Relaxed surfaces of Pb2O3 (P21/c)

Miller indices refer to the conventional cell with roughly a = 7.6 Å, b = 5.7 Å, c = 7.9 Å, beta = 113.0°. A slab's termination, or an adsorbate's site, needn't be the most stable one. Unless it was free, the lattice is the bulk crystal's, which may come from another functional.

A (11-2) slab (48 O and 32 Pb atoms), relaxed in r2SCAN:
80
Lattice="9.4847 0 0 0.227 10.2526 0 0 0 27.7297" pbc="T T F"
Pb 6.86 6.581 7.341
Pb 2.144 2.139 7.585
O 4.672 5.273 7.737
O 7.357 4.63 8.326
O 2.811 8.107 8.315
O 9.042 6.842 8.48
O 1.222 0.378 8.638
Pb 0.828 8.476 8.81
O 0.493 2.994 8.851
Pb 5.587 3.67 8.866
O 8.405 9.583 8.948
O 3.782 2.52 9.077
O 5.86 7.54 9.088
Pb 3.954 6.578 9.303
Pb 8.826 1.29 9.368
O 6.78 2.016 9.647
Pb 9.143 5.002 9.865
O 2.135 5.67 10.105
Pb 3.872 9.952 10.336
O 4.852 4.795 10.556
Pb 7.319 8.28 10.726
O 0.944 8.452 10.974
Pb 2.828 3.418 11.059
O 3.841 7.754 11.217
O 8.762 1.055 11.492
O 5.976 10.027 11.484
Pb 6.62 1.638 11.909
Pb 2.075 6.812 12.019
O 2.401 0.658 12.067
O 7.362 3.622 12.171
O 4.687 2.653 12.338
O 0.346 5.776 12.543
Pb 5.596 4.744 12.629
Pb 0.85 9.899 12.623
O 3.419 5.295 12.955
O 6.462 6.629 12.958
O 8.564 8.817 13.335
Pb 0.169 3.103 13.503
O 2.061 8.327 13.643
Pb 5.101 8.312 13.683
Pb 3.688 1.331 14.047
O 6.728 1.316 14.087
Pb 8.62 6.54 14.227
O 0.225 0.826 14.395
O 2.328 3.014 14.772
O 5.37 4.348 14.775
Pb 3.193 4.899 15.1
Pb 8.166 9.997 15.107
O 8.443 3.867 15.187
O 4.102 6.991 15.392
O 1.427 6.021 15.559
Pb 6.714 2.831 15.71
O 6.388 8.985 15.662
Pb 2.169 8.005 15.821
O 9.512 8.588 16.238
O 3.04 9.869 16.245
O 4.948 1.889 16.512
Pb 5.961 6.225 16.671
O 7.846 1.191 16.756
Pb 1.47 1.363 17.003
O 3.937 4.848 17.174
Pb 5.145 9.943 17.394
O 6.654 3.973 17.625
Pb 9.131 4.641 17.865
O 2.01 7.627 18.082
Pb 4.835 3.065 18.427
Pb 9.447 8.353 18.362
O 2.929 2.103 18.642
O 5.007 7.123 18.653
O 0.384 0.06 18.782
Pb 7.961 1.167 18.92
Pb 3.202 5.973 18.864
O 8.297 6.649 18.879
O 7.567 9.265 19.092
O 9.232 2.801 19.249
O 5.978 1.536 19.414
O 1.433 5.013 19.404
O 4.117 4.37 19.993
Pb 6.645 7.504 20.145
Pb 1.929 3.062 20.389

A (10-2) slab (36 O and 24 Pb atoms), relaxed in r2SCAN:
60
Lattice="5.6732 0 0 0 14.1221 0 0 0 24.9261" pbc="T T F"
O 3.377 0.811 7.284
Pb 4.235 5.349 7.261
O 5.133 7.873 7.284
Pb 4.275 12.41 7.261
O 0.69 5.34 7.921
O 2.146 12.401 7.921
O 0.602 2.212 8.149
O 2.235 9.273 8.149
Pb 1.558 0.293 8.197
Pb 1.278 7.354 8.197
O 3.64 3.684 8.883
O 3.195 6.668 8.882
O 4.87 10.745 8.883
O 5.315 13.729 8.882
Pb 4.366 1.688 9.007
Pb 4.144 8.749 9.007
Pb 1.474 3.883 9.577
Pb 1.363 10.944 9.577
O 2.553 0.804 10.029
O 0.283 7.865 10.029
O 5.283 1.796 11.056
O 3.227 8.857 11.056
Pb 4.312 5.781 11.286
Pb 4.198 12.842 11.286
O 2.123 6.02 11.904
O 0.713 13.081 11.904
Pb 1.441 0.935 11.958
Pb 1.396 7.996 11.958
O 2.328 2.931 12.095
O 0.509 9.992 12.095
O 3.345 0.3 12.831
O 5.164 7.361 12.831
Pb 4.232 2.295 12.968
O 4.96 4.272 13.022
Pb 4.278 9.356 12.968
O 3.55 11.333 13.022
Pb 1.475 4.511 13.64
Pb 1.361 11.572 13.64
O 0.391 1.434 13.87
O 2.446 8.495 13.87
O 3.12 2.427 14.897
O 5.39 9.488 14.897
Pb 4.311 6.409 15.349
Pb 4.199 13.47 15.349
Pb 1.308 1.542 15.919
Pb 1.529 8.603 15.919
O 0.358 3.624 16.044
O 0.803 6.608 16.043
O 2.478 10.685 16.044
O 2.033 13.669 16.043
Pb 4.115 2.938 16.729
Pb 4.395 9.999 16.729
O 5.071 1.019 16.777
O 3.439 8.08 16.777
O 3.527 4.952 17.005
O 4.983 12.013 17.005
O 2.297 2.419 17.642
O 0.54 9.48 17.642
Pb 1.398 4.943 17.665
Pb 1.438 12.004 17.665

A (110) slab (36 O and 24 Pb atoms), relaxed in r2SCAN:
60
Lattice="7.8791 0 0 2.9744 9.0062 0 0 0 28.9178" pbc="T T F"
Pb 9.306 8.119 7.523
O 2.668 6.312 7.789
Pb 0.995 1.965 8.51
O 5.771 5.065 8.824
O 7.49 7.738 8.872
O 7.251 0.449 9.059
Pb 3.832 5.78 9.4
Pb 7.642 5.702 9.587
O 8.441 3.749 9.831
O 2.628 1.44 9.981
O 9.598 6.458 10.45
O 4.349 7.637 10.394
Pb 6.312 8.551 10.67
Pb 10.203 8.485 10.973
O 3.935 4.615 11.162
O 6.832 6.517 11.414
Pb 5.937 2.887 11.538
O 5.217 0.237 11.6
Pb 2.115 2.944 11.707
O 7.955 1.297 11.909
Pb 4.627 6.05 12.849
O 5.618 8.989 12.776
O 2.748 7.632 12.943
Pb 8.522 5.879 12.967
O 4.221 2.466 13.207
O 6.739 4.159 13.298
Pb 0.71 0.414 13.813
Pb 4.563 0.416 13.769
O 1.317 2.461 14.377
O 7.795 7.469 14.426
O 6.562 1.113 14.541
O 3.059 5.111 14.492
Pb 3.316 3.158 15.149
Pb 7.169 3.16 15.105
O 4.114 8.421 15.619
O 3.658 1.108 15.711
O 8.106 4.948 15.975
Pb 2.331 6.701 15.951
O 5.236 3.591 16.142
Pb 6.227 6.53 16.069
O 7.803 2.277 17.009
Pb 5.764 0.63 17.211
O 2.662 3.337 17.318
Pb 1.942 0.686 17.38
O 4.022 6.063 17.504
O 6.919 7.964 17.755
Pb 8.529 4.095 17.944
Pb 4.542 4.029 18.248
O 6.505 4.943 18.524
O 9.134 6.122 18.468
O 5.251 2.133 18.936
O 10.292 8.83 19.086
Pb 3.211 6.877 19.33
Pb 7.021 6.8 19.518
O 8.507 3.125 19.859
O 3.364 4.842 20.045
O 5.082 7.515 20.094
Pb 6.884 1.609 20.407
O 8.186 6.267 21.129
Pb 1.547 4.461 21.395

A (11-2) slab (48 O and 32 Pb atoms), relaxed in r2SCAN:
80
Lattice="9.4847 0 0 0.227 10.2526 0 0 0 27.7297" pbc="T T F"
Pb 7.161 6.701 7.271
Pb 1.723 5.39 7.831
O 4.178 5.212 7.888
O 7.139 4.627 8.084
O 2.533 7.539 8.155
O 9.217 6.863 8.309
Pb 5.455 3.675 8.834
Pb 0.808 8.606 8.848
O 1.339 0.325 8.943
O 6 7.696 8.914
O 8.384 9.741 8.94
Pb 8.986 1.391 9.444
O 3.883 2.44 9.358
Pb 4.216 6.702 9.425
O 0.408 3.263 9.59
O 6.999 2.328 9.784
O 2.306 5.519 10.065
Pb 3.632 0.064 10.167
Pb 8.403 4.865 10.346
O 5.35 5.082 10.497
Pb 7.307 8.507 10.729
Pb 2.493 3.332 10.95
O 0.827 8.374 10.992
O 3.756 7.821 11.167
O 5.944 10.192 11.423
O 8.769 0.998 11.555
Pb 6.685 1.734 11.922
Pb 2.037 6.761 11.94
O 2.415 0.685 12.038
O 4.755 2.718 12.339
O 7.439 3.734 12.291
O 0.287 5.716 12.381
Pb 5.528 4.761 12.629
Pb 0.875 9.876 12.625
O 3.394 5.323 12.935
O 6.398 6.648 12.99
O 8.507 8.858 13.309
O 1.998 8.246 13.61
Pb 0.235 3.06 13.657
Pb 5.019 8.28 13.75
Pb 3.77 1.363 13.98
O 6.792 1.397 14.12
Pb 8.555 6.583 14.073
O 0.282 0.785 14.421
O 2.391 2.995 14.74
O 5.395 4.32 14.795
Pb 3.261 4.882 15.101
Pb 8.141 10.02 15.104
O 8.503 3.927 15.349
O 1.351 5.909 15.438
O 4.034 6.925 15.391
O 6.374 8.958 15.692
Pb 6.753 2.882 15.79
Pb 2.104 7.909 15.807
O 9.505 8.645 16.174
O 3.072 9.704 16.306
O 5.034 1.822 16.563
O 7.962 1.269 16.738
Pb 6.296 6.311 16.78
Pb 1.482 1.136 17
O 3.44 4.561 17.233
Pb 0.387 4.778 17.384
Pb 5.157 9.579 17.563
O 6.483 4.124 17.664
O 1.79 7.315 17.946
O 8.381 6.38 18.139
Pb 4.573 2.941 18.304
Pb 9.288 8.252 18.286
O 4.906 7.203 18.372
O 2.789 1.947 18.816
O 7.451 9.318 18.787
O 0.632 10.155 18.79
Pb 7.982 1.037 18.882
Pb 3.334 5.968 18.896
O 9.057 2.78 19.42
O 6.256 2.104 19.575
O 1.65 5.016 19.645
O 4.611 4.431 19.841
Pb 7.066 4.253 19.899
Pb 1.628 2.942 20.458

A (11-3) slab (60 O and 40 Pb atoms), relaxed in r2SCAN:
100
Lattice="9.4847 0 0 -3.1663 13.8454 0 0 0 26.2848" pbc="T T F"
Pb -1.157 11.092 7.204
Pb 0.118 3.905 7.537
O 5.034 4.988 8.18
O 4.104 8.107 8.165
O 6.575 10.156 8.238
O 4.662 13.406 8.226
O 6.759 2.702 8.347
Pb 4.137 2.837 8.356
O 2.251 4.316 8.397
O 1.48 7.281 8.501
O 0.506 10.242 8.466
Pb 2.39 12.938 8.509
Pb 3.312 6.139 8.617
O -1.785 12.723 8.578
Pb 2.41 9.268 8.678
O -0.988 5.271 8.936
O 0.249 2.255 8.994
O 3.565 11.089 8.993
Pb 5.736 11.837 9.221
Pb 6.242 8.159 9.439
Pb 7.945 1.316 9.547
Pb 6.701 4.398 9.642
O 6.125 0.332 10.27
Pb 0.287 6.578 10.423
O 4.74 3.457 10.479
O 2.829 1.373 10.559
O -1.1 8.393 10.574
O 0.59 12.175 10.578
Pb -1.235 13.335 10.607
O 1.902 9.233 10.731
Pb -0.126 10.202 10.693
O 3.386 6.384 10.763
O 5.986 13.685 10.785
Pb 1.427 3.147 10.92
O -2.23 11.226 10.876
O 7.584 2.919 11.056
O 5.046 9.17 11.122
O 6.308 5.82 11.166
Pb 4.97 1.479 11.828
Pb 3.384 8.179 12.03
Pb 4.568 5.012 12.109
Pb 2.959 11.744 12.055
O 0.379 2.109 12.796
O 2.837 4.148 12.847
Pb 6.426 10.258 12.818
O -1.411 13.306 12.811
O 1.515 7.346 12.884
O -0.09 10.281 12.915
Pb 9.136 0.083 13.118
O -0.579 5.098 13.09
Pb 7.988 3.211 13.167
O 5.052 12.041 13.195
O 4.563 6.859 13.369
O 2.958 9.794 13.401
O 1.637 12.992 13.438
O 7.261 1.186 13.488
O 5.885 3.834 13.473
Pb 7.532 6.882 13.467
Pb 1.514 5.395 14.23
Pb -0.095 12.128 14.176
Pb 1.089 8.961 14.254
Pb 2.67 1.815 14.457
O -1.835 11.319 15.119
O 0.056 0.375 15.229
O -0.573 7.97 15.162
Pb 6.213 0.148 15.365
O 6.704 5.914 15.409
O 7.972 3.455 15.5
O 1.087 10.756 15.522
Pb 4.6 6.937 15.592
O 2.571 7.907 15.554
O 4.81 1.921 15.725
Pb 5.708 3.804 15.677
O 3.884 4.965 15.707
O 5.574 8.746 15.711
O -0.267 13.682 15.806
Pb 4.186 10.561 15.862
O 1.515 2.962 16.015
Pb -2.227 12.742 16.643
Pb -0.305 1.978 16.738
Pb -1.769 8.981 16.846
Pb 8.222 5.303 17.064
O 7.391 1.04 17.291
O 0.908 6.05 17.292
O 5.462 11.868 17.349
Pb 2.064 7.872 17.606
O 6.259 4.417 17.707
Pb 1.161 11 17.668
Pb 2.083 4.201 17.776
O 3.967 6.898 17.819
O 2.993 9.858 17.784
Pb 3.503 0.457 17.929
O 0.881 0.593 17.937
O 2.222 12.824 17.888
O 7.383 6.984 18.047
O -0.188 3.734 18.059
O 0.369 9.032 18.12
O -0.56 12.151 18.105
Pb 4.356 13.235 18.748
Pb 5.631 6.047 19.081

A (012) slab (48 O and 32 Pb atoms), relaxed in r2SCAN with the first 42 atoms held:
80
Lattice="7.6009 0 0 -3.0833 13.4652 0 0 0 29.4339" pbc="T T F"
O 3.225 12.837 11.625
O 1.292 0.629 11.699
O 2.53 9.443 11.977
O -2.168 10.856 12.112
O 5.144 7.619 12.314
O 4.767 4.573 12.603
O 4.072 1.538 12.727
Pb 0.326 9.33 13.013
Pb 1.867 2.525 13.059
Pb -2.781 12.746 13.125
Pb 5.757 2.713 13.228
Pb -1.239 5.972 13.151
Pb 2.65 6.16 13.32
Pb 4.215 9.404 13.254
Pb 1.109 12.82 13.366
O 0.446 7.147 13.652
O -0.249 4.112 13.776
O 6.974 1.066 14.065
O 3.603 11.294 14.268
O -1.096 12.707 14.402
O 3.225 8.056 14.68
O -1.791 9.313 14.754
O 2.53 4.662 15.032
O 5.433 6.076 15.166
O 5.144 2.838 15.369
O 1.684 13.257 15.658
O 0.989 10.223 15.781
Pb 0.326 4.55 16.068
Pb -1.216 11.21 16.114
Pb 6.361 1.192 16.206
Pb 4.82 7.965 16.18
Pb 4.215 4.624 16.309
Pb 2.674 11.398 16.283
Pb 2.65 1.379 16.375
Pb 1.109 8.04 16.421
O 0.446 2.367 16.707
O 4.268 12.797 16.831
O 3.891 9.751 17.12
O 3.603 6.514 17.322
O -1.096 7.927 17.457
O 3.225 3.276 17.735
O 5.81 4.533 17.809
Pb 6.898 2.377 7.412
O 5.817 0.948 8.703
O 6.527 4.185 8.663
O 0.862 2.161 9.04
O -1.957 12.694 9.309
O 4.824 9.475 9.45
O 4.251 6.328 9.619
Pb 2.969 0.533 9.915
Pb -1.33 10.803 10.125
Pb 7.232 0.687 10.186
Pb 0.29 4.051 10.202
Pb 4.394 4.245 10.223
Pb 5.697 7.596 10.215
Pb 2.61 10.83 10.257
O 0.458 11.834 10.538
O -0.28 8.911 10.618
O -0.667 5.839 11.027
O 6.708 2.577 11.289
O 2.029 4.002 11.295
O 5.411 1.328 18.145
O -0.595 13.368 18.138
O 2.101 11.531 18.407
O 1.714 8.459 18.816
O 0.976 5.536 18.896
Pb 4.886 3.217 19.248
Pb -1.176 6.54 19.177
Pb 3.338 9.773 19.219
Pb -2.959 13.124 19.211
Pb 1.144 13.318 19.232
Pb 2.764 6.566 19.309
Pb 1.549 3.371 19.519
O 4.785 11.042 19.815
O 4.211 7.895 19.984
O 3.392 4.676 20.124
O 3.655 1.744 20.394
O 6.302 2.957 20.731
O 2.508 13.185 20.771
Pb 5.22 1.527 22.021

A (20-3) slab (60 O and 40 Pb atoms), relaxed in r2SCAN:
100
Lattice="5.6732 0 0 0 22.0693 0 0 0 28.4072" pbc="T T F"
O 3.331 1.987 7.473
Pb 4.227 21.576 7.83
O 0.599 3.506 8.184
Pb 1.506 1.607 8.462
O 2.089 21.647 8.468
O 5.119 17.091 8.624
Pb 4.315 3.141 9.011
O 3.574 5.079 9.019
Pb 4.237 14.616 9.001
O 5.247 1.039 9.241
O 2.226 18.611 9.234
Pb 1.482 5.358 9.493
O 0.697 14.699 9.642
Pb 1.272 16.733 9.6
O 4.835 20.197 9.739
O 3.424 10.104 9.857
O 2.511 2.31 10.218
Pb 4.333 7.633 10.247
Pb 4.132 18.239 10.182
O 0.646 11.659 10.434
O 3.186 16.167 10.399
Pb 1.338 20.494 10.362
O 2.164 7.691 10.839
Pb 1.601 9.768 10.829
O 3.664 13.231 10.882
O 5.24 3.478 11.03
O 0.28 17.534 11.328
Pb 4.411 11.308 11.379
Pb 1.501 13.566 11.528
Pb 4.151 0.544 11.676
O 5.385 9.257 11.673
O 2.157 4.807 11.761
Pb 1.369 2.768 12.055
O 4.901 6.342 12.24
O 3.234 18.674 12.189
O 0.659 0.812 12.306
O 2.584 10.606 12.546
Pb 4.159 4.422 12.702
Pb 4.315 15.709 12.931
O 3.293 2.425 13.031
Pb 1.364 6.723 12.994
O 0.503 19.964 13.012
Pb 1.395 17.991 13.208
O 5.283 11.802 13.387
O 2.122 16.042 13.492
O 3.536 21.441 13.689
O 0.29 3.597 13.806
Pb 4.277 19.495 13.998
Pb 4.184 8.863 14.125
O 2.333 13.093 14.209
O 5.17 17.517 14.198
Pb 1.347 21.747 14.282
Pb 1.44 11.114 14.41
O 3.126 4.944 14.602
O 0.7 9.169 14.719
O 4.959 14.568 14.915
O 2.447 18.808 15.021
Pb 4.231 12.619 15.199
Pb 4.2 1.818 15.413
O 0.456 6.115 15.376
O 3.34 10.646 15.396
Pb 1.479 14.9 15.476
Pb 1.323 4.119 15.705
O 5.421 20.003 15.862
O 3.496 7.728 16.101
O 2.065 2.198 16.167
O 0.398 11.935 16.218
Pb 4.206 5.773 16.352
O 4.994 3.734 16.646
Pb 1.314 7.997 16.731
O 2.549 21.353 16.734
Pb 4.338 17.044 16.879
Pb 1.574 19.302 17.029
O 3.117 13.075 17.079
O 2.404 5.062 17.377
O 0.827 17.378 17.526
O 5 0.85 17.568
Pb 4.438 20.842 17.578
Pb 4.175 10.116 18.045
O 0.349 14.443 18.008
O 3.482 18.951 17.973
Pb 1.496 0.908 18.16
O 5.348 6.23 18.189
Pb 1.296 12.371 18.225
O 0.587 20.506 18.55
O 1.998 10.413 18.668
Pb 4.108 13.877 18.808
O 3.534 15.91 18.765
Pb 4.319 3.183 18.914
O 2.41 7.501 19.166
O 5.063 11.999 19.173
O 0.738 3.461 19.388
Pb 1.478 5.399 19.397
Pb 1.4 15.994 19.407
O 2.282 13.518 19.783
Pb 4.343 6.933 19.945
O 4.926 8.963 19.939
O 3.435 5.035 20.223
Pb 1.391 9.034 20.577
O 0.495 6.554 20.934

A (011) slab (36 O and 24 Pb atoms), relaxed in r2SCAN:
60
Lattice="7.6009 0 0 -3.0833 9.2064 0 0 0 29.0281" pbc="T T F"
O 2.421 9.16 7.63
Pb 3.497 0.388 8.333
O 4.801 7.433 8.424
Pb 7.136 0.221 8.795
O -0.51 2.392 9.051
O 0.409 7.541 9.339
O 4.789 4.856 9.423
Pb 2.771 6.344 9.439
Pb -1.329 6.42 9.598
O 1.307 0.495 10.046
O 4.232 1.591 10.28
Pb 1.301 2.87 10.363
Pb 5.626 3.206 10.466
O -0.278 4.729 10.641
O 3.2 8.526 10.58
O 2.603 5.603 11.638
O -1.978 7.002 11.573
Pb 1.153 9.079 11.809
O -0.374 1.974 11.884
Pb -2.737 9.05 11.926
O 5.128 3.859 12.496
Pb 0.377 5.808 12.726
Pb 4.227 5.893 12.916
O 1.952 0.358 13.17
O 3.627 8.016 13.379
O 4.898 1.097 13.713
Pb 2.65 2.804 13.816
Pb 6.404 2.638 13.863
O 0.482 3.892 14.006
O -1.764 6.266 14.341
O 3.199 5.155 14.687
O 0.952 7.529 15.022
Pb -1.216 8.617 15.212
Pb 2.631 8.783 15.165
O 7.22 1.117 15.315
O 5.409 3.405 15.649
O 2.565 1.857 15.859
Pb 4.809 5.528 16.112
Pb 1.058 5.613 16.302
O 3.908 7.562 16.532
O 4.892 0.241 17.144
Pb 4.172 2.371 17.103
Pb 0.282 2.342 17.219
O -1.168 5.818 17.39
O 3.413 4.419 17.455
O 5.835 2.895 18.449
O 1.712 6.692 18.387
Pb 3.41 8.215 18.562
O 0.286 0.623 18.748
Pb 0.134 8.551 18.665
O 3.211 1.72 18.982
Pb 2.763 5.001 19.43
Pb -1.336 5.077 19.59
O 4.246 6.565 19.605
O 1.025 3.88 19.689
O 1.945 9.028 19.977
Pb 4.983 1.993 20.233
O 4.234 3.988 20.604
Pb 1.021 1.826 20.695
O 6.614 2.261 21.398

A (010) slab (24 O and 16 Pb atoms), relaxed in r2SCAN with the first 14 atoms held:
40
Lattice="7.6009 0 0 -3.0833 7.2507 0 0 0 25.8523" pbc="T T F"
O 4.767 3.255 10.998
O -2.168 6.224 11.112
O 6.686 1.026 11.904
O -0.249 3.995 12.018
O 2.53 5.35 12.23
Pb 5.757 2.78 12.902
Pb 0.326 6.162 12.883
Pb 1.867 2.537 12.969
Pb 4.215 6.406 12.951
O 4.072 1.725 13.622
O 1.292 0.37 13.835
O 5.144 4.652 13.949
O -0.627 2.599 14.74
O 3.225 6.881 14.854
Pb 6.149 2.661 7.27
Pb -0.477 6.507 7.454
O 4.203 1.967 8.003
O -1.79 4.75 8.108
O 1.097 0.539 8.159
O -0.388 2.732 9.252
O 5.876 0.074 9.55
O 0.362 6.076 9.631
Pb 4.17 1.355 9.944
Pb 2.486 5.143 9.915
Pb 0.322 0.859 10.029
Pb -1.196 4.533 10.137
O 2.277 1.616 10.899
O 0.735 5.241 14.953
Pb 0.346 0.908 15.715
Pb -1.219 4.484 15.823
Pb 4.028 1.518 15.937
Pb 2.628 4.981 15.908
O 1.903 2.451 16.221
O 4.335 3.699 16.302
O -1.93 6.357 16.6
O -0.248 1.125 17.744
O -0.445 4.164 17.694
O 2.661 5.592 17.849
Pb 1.065 2.882 18.398
Pb 4.608 6.286 18.582

A (021) slab (48 O and 32 Pb atoms), relaxed in r2SCAN:
80
Lattice="7.6009 0 0 1.4344 15.5717 0 0 0 25.0255" pbc="T T F"
O 8.022 6.727 7.154
O 6.994 14.825 7.545
Pb 2.691 6.4 7.649
O 4.923 4.341 7.803
Pb 6.434 5.724 7.794
O 2.95 8.613 7.977
Pb 1.638 10.497 8.167
Pb 4.968 15.388 8.175
O 7.133 1.989 8.309
O 3.789 11.165 8.541
Pb 8.662 15.349 8.565
O 1.865 13.328 8.672
O 5.205 7.062 8.977
Pb 4.657 9.253 9.043
O 7.278 4.614 9.401
Pb 1.332 2.821 9.472
Pb 5.635 3.068 9.472
O 1.357 0.451 9.699
O 4.182 1.562 9.666
O 2.54 5.877 9.836
O 6.448 9.878 9.818
O 4.994 13.857 9.869
Pb 7.095 12.677 9.994
Pb 3.28 12.607 10.123
O 1.704 10.965 10.436
O 7.76 15.085 10.504
Pb 8.015 6.483 10.83
Pb 4.243 6.413 10.942
O 3.803 8.619 10.906
O 7.22 2.38 11.158
O 5.009 4.315 11.173
Pb 0.388 0.326 11.681
Pb 4.288 0.351 11.664
O 4.133 11.397 11.821
O 2.479 13.774 11.802
Pb 6.3 9.709 12.092
O 5.867 7.171 12.159
Pb 2.565 9.885 12.161
O 7.042 12.38 12.282
O 0.485 4.968 12.547
O 0.95 8.537 12.478
O 1.994 1.124 12.744
Pb 6.47 3.62 12.865
Pb 2.735 3.796 12.934
O 3.168 6.334 12.867
O 4.903 2.108 13.205
O 7.991 15.303 13.223
Pb 8.647 13.179 13.345
Pb 4.748 13.154 13.362
O 4.027 9.19 13.852
O 1.816 11.125 13.867
O 5.232 4.886 14.12
Pb 4.792 7.091 14.084
Pb 1.02 7.022 14.196
O 2.709 13.992 14.522
O 7.331 2.539 14.589
Pb 5.756 0.897 14.903
Pb 1.94 0.827 15.032
O 2.588 3.627 15.208
O 6.495 7.628 15.189
O 5.476 15.219 15.156
O 7.678 13.054 15.327
O 4.854 11.943 15.36
O 1.758 8.891 15.624
Pb 3.4 10.436 15.553
Pb 7.703 10.684 15.554
Pb 4.379 4.252 15.982
O 3.83 6.443 16.048
O 7.17 0.177 16.354
O 5.246 2.34 16.484
Pb 1.807 13.727 16.461
O 1.902 11.516 16.717
Pb 7.398 3.008 16.858
Pb 5.501 13.688 16.85
O 6.085 4.892 17.048
Pb 2.601 7.781 17.231
O 4.112 9.164 17.222
Pb 6.344 7.105 17.376
O 3.475 14.252 17.481
O 1.013 6.778 17.871

A (10-1) slab (24 O and 16 Pb atoms), relaxed in r2SCAN:
40
Lattice="5.6732 0 0 0 8.543 0 0 0 26.7353" pbc="T T F"
O 5.136 1.514 7.574
O 2.199 3.201 7.8
O 4.932 4.923 8.111
Pb 1.342 5.349 8.486
Pb 1.293 1.447 8.611
Pb 4.222 7.82 8.599
Pb 4.16 3.096 8.691
O 0.722 8.001 9.17
O 3.204 1.181 9.551
O 0.3 2.624 10.095
O 3.267 4.027 10.525
O 0.671 5.474 10.83
O 3.64 7.123 10.91
Pb 1.489 7.648 11.508
Pb 1.468 3.622 11.7
Pb 4.354 5.393 11.878
Pb 4.377 1.424 11.964
O 2.189 1.829 12.51
O 5.219 3.575 12.741
O 2.537 4.918 13.148
O 5.373 6.39 13.587
O 2.382 7.733 13.995
O 5.025 0.937 14.225
Pb 1.54 1.342 14.771
Pb 1.518 5.916 14.857
Pb 4.305 7.686 15.035
Pb 4.326 3.66 15.227
O 0.804 4.186 15.825
O 3.508 5.835 15.906
O 0.431 7.282 16.21
O 3.136 0.142 16.64
O 0.368 1.585 17.184
O 3.558 3.308 17.565
Pb 1.323 8.213 18.044
Pb 4.13 1.318 18.124
Pb 1.385 3.489 18.137
Pb 4.178 5.959 18.249
O 2.095 6.386 18.625
O 5.036 8.108 18.936
O 2.299 1.251 19.161
